Relaxed structures from a DFT study of interstitial H near the interface of SiO2 on Si(001) (model 3)

They can include metastable forms and reference structures, such as a clean host or a free molecule. Learned potentials proposed many of the starting structures, and made any amorphous part.

A periodic cell (H13O138Si266, charge -1), relaxed in HSE06:
417
Lattice="10.8886 10.8886 0 -10.8886 10.8886 0 0.5359 0.1607 30.0152" pbc="T T T"
O -8.066 8.187 0.172
O 2.823 8.187 0.172
O -2.562 2.703 0.27
O -2.565 13.591 0.272
Si 1.67 7.095 0.626
Si -6.948 9.308 0.648
Si 3.942 9.307 0.649
Si -6.476 15.002 0.644
Si 4.412 15.002 0.64
Si 1.669 17.984 0.626
Si -9.588 12.164 0.731
Si 1.296 12.164 0.726
Si -3.422 7.373 0.793
Si -1.735 9.1 0.759
Si -3.634 12.447 0.79
Si 7.257 12.448 0.789
Si -3.423 18.262 0.804
Si -1.733 19.991 0.768
Si -1.447 3.77 0.854
Si -1.451 14.66 0.856
Si 2.839 5.415 1.87
Si 2.838 16.302 1.867
Si -2.558 5.514 1.992
Si -5.298 8.204 1.961
Si 0.096 8.204 1.984
Si 5.587 8.206 1.968
Si -8.056 10.91 1.993
Si 2.832 10.912 1.988
Si -2.558 16.401 2.001
Si 0.099 19.09 1.989
Si -2.579 10.839 2.109
Si 8.309 10.844 2.115
Si -5.211 13.653 2.068
Si 5.677 13.652 2.064
Si 0.062 2.614 2.187
Si 0.061 13.502 2.185
Si 1.503 4.085 3.333
Si -6.654 6.762 3.275
Si 4.231 6.763 3.284
Si -6.658 12.271 3.341
Si 4.232 12.269 3.338
Si 1.5 14.974 3.33
Si -3.907 4.163 3.405
Si -1.165 6.786 3.391
Si -9.429 9.562 3.366
Si -4.039 9.565 3.421
Si 1.458 9.561 3.36
Si 6.85 9.568 3.425
Si -3.908 15.047 3.416
Si -1.163 17.675 3.396
Si -1.248 12.152 3.523
Si 9.643 12.156 3.529
Si -8.024 8.149 4.646
Si 2.856 8.155 4.649
Si 0.174 5.429 4.748
Si -5.325 5.467 4.735
Si -2.602 8.165 4.701
Si -8.022 13.628 4.71
Si 2.861 13.623 4.704
Si 0.172 16.311 4.749
Si -5.317 16.364 4.742
Si -2.603 19.053 4.702
Si -2.593 2.741 4.76
Si 0.15 10.845 4.825
Si -5.349 10.93 4.776
Si 5.532 10.927 4.777
Si -2.587 13.62 4.763
Si 0.148 21.732 4.833
Si -1.2 4.071 6.102
Si -3.953 6.822 6.089
Si 1.53 6.81 6.074
Si -6.709 9.519 6.069
Si -1.253 9.495 6.118
Si 4.185 9.505 6.072
Si -9.379 12.264 6.1
Si -3.968 12.284 6.116
Si 1.507 12.262 6.1
Si 6.92 12.287 6.105
Si -6.669 14.988 6.089
Si -1.213 14.964 6.104
Si 4.214 14.982 6.083
Si -3.947 17.717 6.099
Si 1.533 17.699 6.064
Si -1.255 20.381 6.126
Si -2.585 5.438 7.431
Si 0.137 8.141 7.44
Si -5.327 8.185 7.442
Si 2.845 10.879 7.438
Si -2.58 16.343 7.444
Si 0.159 19.034 7.435
Si 0.145 2.716 7.475
Si 2.873 5.464 7.464
Si 5.58 8.188 7.457
Si -8.043 10.885 7.45
Si -2.599 10.899 7.457
Si 8.292 10.922 7.451
Si -5.312 13.642 7.468
Si 0.14 13.605 7.464
Si 5.567 13.634 7.457
Si 2.865 16.343 7.454
Si 1.513 4.081 8.807
Si -1.217 6.781 8.792
Si 4.234 6.825 8.829
Si 1.477 9.523 8.798
Si -3.977 9.55 8.809
Si 6.889 9.613 8.79
Si 9.664 12.245 8.834
Si -6.684 12.266 8.782
Si -1.234 12.251 8.83
Si 4.194 12.264 8.781
Si -3.935 14.995 8.816
Si 1.509 14.962 8.807
Si 6.948 14.979 8.81
Si -1.158 17.648 8.773
Si 4.22 17.708 8.824
Si 1.472 20.421 8.803
H 7.097 6.984 8.932
Si -2.8 18.845 9.922
Si -2.6 8.149 10.115
Si 0.14 5.422 10.157
Si 2.84 8.181 10.172
Si -5.344 10.933 10.156
Si 0.129 10.873 10.171
Si 5.54 10.958 10.159
Si -8.027 13.601 10.172
Si -2.602 13.62 10.19
Si 2.871 13.612 10.162
Si 8.288 13.613 10.19
Si -5.283 16.349 10.177
Si 0.162 16.308 10.161
Si 5.597 16.341 10.169
Si 2.833 19.071 10.173
Si 0.09 21.723 10.193
Si 9.523 9.388 11.374
Si -1.215 4.084 11.535
Si -3.928 6.812 11.524
Si 1.502 6.771 11.516
Si -1.264 9.493 11.484
Si -6.706 9.587 11.513
Si 4.193 9.585 11.512
Si -9.393 12.218 11.493
Si 1.516 12.238 11.508
Si -4.014 12.288 11.544
Si -6.647 14.969 11.514
Si -1.217 14.983 11.536
Si 4.244 14.973 11.526
Si 1.497 17.666 11.527
Si 6.882 12.284 11.554
Si -3.951 17.673 11.583
Si 0.163 2.692 12.841
Si 0.07 8.088 12.826
Si -5.317 8.22 12.802
Si 5.567 8.219 12.825
Si -2.675 10.839 12.8
Si 8.234 10.801 12.762
Si 0.164 13.595 12.842
Si 0.034 18.998 12.791
Si -2.571 5.449 12.908
Si 2.907 5.436 12.881
Si -8.054 10.919 12.935
Si 2.85 10.919 12.936
Si -2.569 16.332 12.935
Si 2.91 16.336 12.883
Si -5.341 13.661 12.98
Si 5.56 13.663 12.982
Si 9.59 12.18 14.033
Si 1.431 9.438 14.122
Si -1.289 12.2 14.053
Si 1.414 20.317 14.103
Si 1.552 4.042 14.205
Si 4.262 6.886 14.197
Si -4.01 9.522 14.239
Si 6.885 9.532 14.233
Si 1.558 14.938 14.209
Si 4.276 17.777 14.193
Si -1.233 6.788 14.314
Si -3.929 15.036 14.337
Si 6.963 15.048 14.33
Si -1.224 17.687 14.311
Si -6.701 12.29 14.367
Si 4.193 12.297 14.369
Si 10.874 10.749 15.368
Si -0.011 10.753 15.377
Si 2.806 8.17 15.519
Si 8.376 13.549 15.493
Si -2.515 13.552 15.514
Si 2.805 19.063 15.502
Si 0.21 5.383 15.564
Si -5.129 5.761 15.643
Si 5.754 5.757 15.641
Si -2.644 8.185 15.629
Si 8.244 8.187 15.625
Si 0.213 16.28 15.562
Si 3.027 2.966 15.742
Si -5.314 10.898 15.661
Si 5.58 10.9 15.659
Si 3.031 13.859 15.745
O 1.044 0.874 16.103
O 1.05 11.765 16.11
Si -0.793 3.644 16.745
Si -0.786 14.54 16.75
Si 4.204 4.625 16.849
Si 4.206 15.519 16.85
Si 1.778 6.553 16.873
Si -6.888 9.624 16.873
Si 4.005 9.63 16.876
Si -1.501 9.751 16.882
Si 9.384 9.754 16.877
Si -3.628 12.035 16.906
Si 7.261 12.042 16.898
Si 1.783 17.447 16.866
Si 0.805 2.014 17.225
O 2.32 2.605 17.235
Si 6.9 7.129 17.246
Si 0.81 12.908 17.229
O 2.325 13.499 17.238
Si -3.988 7.13 17.251
O 3 5.601 17.409
O -2.552 10.9 17.419
O 8.339 10.911 17.412
O 3.005 16.499 17.409
H -7.794 10.559 17.595
H 3.098 10.563 17.599
H -1.212 4.034 18.104
O -5.887 14.888 18.124
H -1.198 14.931 18.11
O 5.004 14.898 18.126
O 1.053 7.189 18.185
O -0.904 8.985 18.206
O -4.144 12.889 18.2
O 6.748 12.898 18.193
O 1.053 18.091 18.172
O -0.911 19.88 18.205
Si -5.522 8.536 18.379
Si 5.371 8.536 18.378
O 0.291 1.254 18.557
O 0.293 12.144 18.559
O -3.351 4.457 18.907
Si -0.284 7.673 18.933
Si -4.592 14.291 18.865
Si 6.297 14.294 18.865
O -3.351 15.343 18.898
O -1.345 17.331 18.945
Si -0.285 18.566 18.924
O -1.346 6.44 18.953
Si -2.919 6.02 19.126
Si -2.918 16.906 19.119
O -4.916 9.816 19.237
O 5.98 9.813 19.238
O -6.12 7.519 19.533
O 4.767 7.52 19.531
Si 0.019 1.243 20.14
Si 0.018 12.132 20.142
O 0.149 8.129 20.423
O -5.062 14.004 20.369
O 5.825 14.001 20.366
O 0.15 19.018 20.416
O -1.568 12.066 20.515
O 9.323 12.068 20.517
O 0.657 2.597 20.712
O -3.178 6.309 20.72
Si -5.243 10.395 20.717
Si 5.649 10.393 20.717
O -10.199 10.773 20.73
O 0.688 10.772 20.732
O 0.653 13.486 20.716
O -3.175 17.191 20.715
O -6.227 11.671 20.758
O 4.662 11.667 20.756
O -7.641 13.834 21.03
O 3.245 13.83 21.028
Si -6.323 7.667 21.136
Si 4.568 7.666 21.134
Si -6.175 13.22 21.225
Si 4.712 13.216 21.223
O 1.593 4.955 21.43
Si 0.039 9.432 21.37
O -3.855 10.876 21.363
O 7.035 10.88 21.363
O 1.593 15.841 21.43
Si 0.04 20.319 21.365
O 3.047 7.25 21.485
O -5.977 9.201 21.54
O 4.917 9.199 21.54
O 3.046 18.137 21.485
Si 1.78 3.336 21.591
O -1.539 9.7 21.627
O 9.35 9.699 21.623
Si -2.3 11.125 21.623
Si 8.591 11.126 21.624
Si 1.78 14.223 21.592
O -5.359 6.698 21.989
O 5.531 6.694 21.983
Si -3.872 6.107 22.172
Si -3.869 16.992 22.168
Si 2.336 6.072 22.33
Si 2.336 16.959 22.33
O -3.921 4.552 22.639
O -3.918 15.438 22.64
O 0.781 9.164 22.769
O -5.669 13.393 22.754
O 5.218 13.392 22.752
O 0.78 20.048 22.765
O 1.531 2.819 23.096
O 3.477 5.253 23.13
O -2.148 11.816 23.066
O 8.744 11.813 23.068
O 1.533 13.706 23.098
O 3.477 16.139 23.128
O 1.351 6.706 23.433
O -3.147 6.942 23.358
O 1.352 17.593 23.434
O -3.144 17.829 23.353
Si -4.689 14.372 23.593
Si 6.198 14.371 23.592
H 1.968 3.245 23.838
H 1.968 14.133 23.84
Si 0.672 18.962 23.949
Si 0.672 8.074 23.95
O -0.857 7.753 24.27
O -0.856 18.639 24.271
O -3.677 13.439 24.434
O 7.212 13.439 24.431
Si -2.797 12.086 24.509
Si 8.091 12.085 24.509
Si 3.921 5.106 24.663
Si -2.293 7.214 24.704
O -5.565 15.21 24.666
O 5.322 15.207 24.665
Si 3.921 15.994 24.662
Si -2.293 18.102 24.701
O -3.704 10.802 24.946
O 7.182 10.803 24.947
O 2.735 4.212 25.322
O 4.07 6.554 25.343
O 1.372 8.644 25.269
O 2.733 15.105 25.324
O 4.073 17.444 25.338
O 1.373 19.535 25.266
O -2.141 5.819 25.526
O -1.567 12.329 25.525
O 9.319 12.33 25.528
O -2.145 16.708 25.525
O -2.937 8.361 25.658
O 7.95 8.361 25.654
O -5.447 8.818 25.746
O 5.441 8.817 25.748
Si -4.005 9.549 25.937
Si 6.883 9.549 25.937
H -8.038 10.6 25.887
H 2.851 10.598 25.884
O 0.765 2.679 26.177
O 0.765 13.569 26.177
Si -6.343 7.645 26.436
Si 4.546 7.644 26.44
Si -8.738 9.436 26.44
Si 2.151 9.436 26.44
Si 2.039 3.561 26.627
Si -0.729 13.118 26.65
Si 2.04 14.45 26.628
Si -0.729 2.228 26.651
O -1.522 3.608 26.988
Si -1.903 5.188 26.998
O -1.524 14.496 26.986
Si -1.904 16.077 26.997
O -7.648 8.379 27.051
O 3.24 8.38 27.053
O -7.751 13.508 27.335
O 3.14 13.505 27.331
O -3.963 10.171 27.439
O 6.928 10.17 27.439
O -5.566 15.024 27.431
O 5.323 15.022 27.429
O -5.493 6.815 27.547
O 1.633 4.765 27.61
O 5.396 6.816 27.551
O 1.096 9.954 27.554
O 1.634 15.649 27.616
O 1.094 20.839 27.555
O -0.688 6.02 27.703
O -0.687 16.907 27.699
O -3.273 5.37 27.825
O -5.514 12.323 27.766
O 5.377 12.321 27.767
O -3.272 16.259 27.827
O -0.539 12.062 27.87
O 10.351 12.061 27.871
Si -6.307 13.704 28.027
Si 4.583 13.702 28.025
Si -4.852 16.323 28.113
Si 6.035 16.322 28.11
Si -4.732 11.109 28.514
Si 6.159 11.107 28.514
Si 0.586 5.517 28.578
Si 0.139 10.761 28.578
Si 11.03 10.76 28.581
Si 0.585 16.406 28.579
O -0.958 9.735 29.196
O 9.934 9.737 29.204
O 1.393 6.706 29.312
O -5.781 10.182 29.326
O 5.111 10.18 29.327
O 1.391 17.595 29.313
H -3.172 7.286 29.378
H -3.171 18.176 29.387
O -3.671 11.81 29.499
O 7.221 11.808 29.499
O 0.015 4.447 29.631
O -6.48 14.016 29.605
O 4.409 14.015 29.602
O 0.008 15.34 29.632
O -5.103 16.231 29.715
O 5.784 16.232 29.712
H 2.393 2.371 29.769
H 2.38 13.258 29.757
O -9.918 11.237 29.875
O 0.963 11.235 29.878
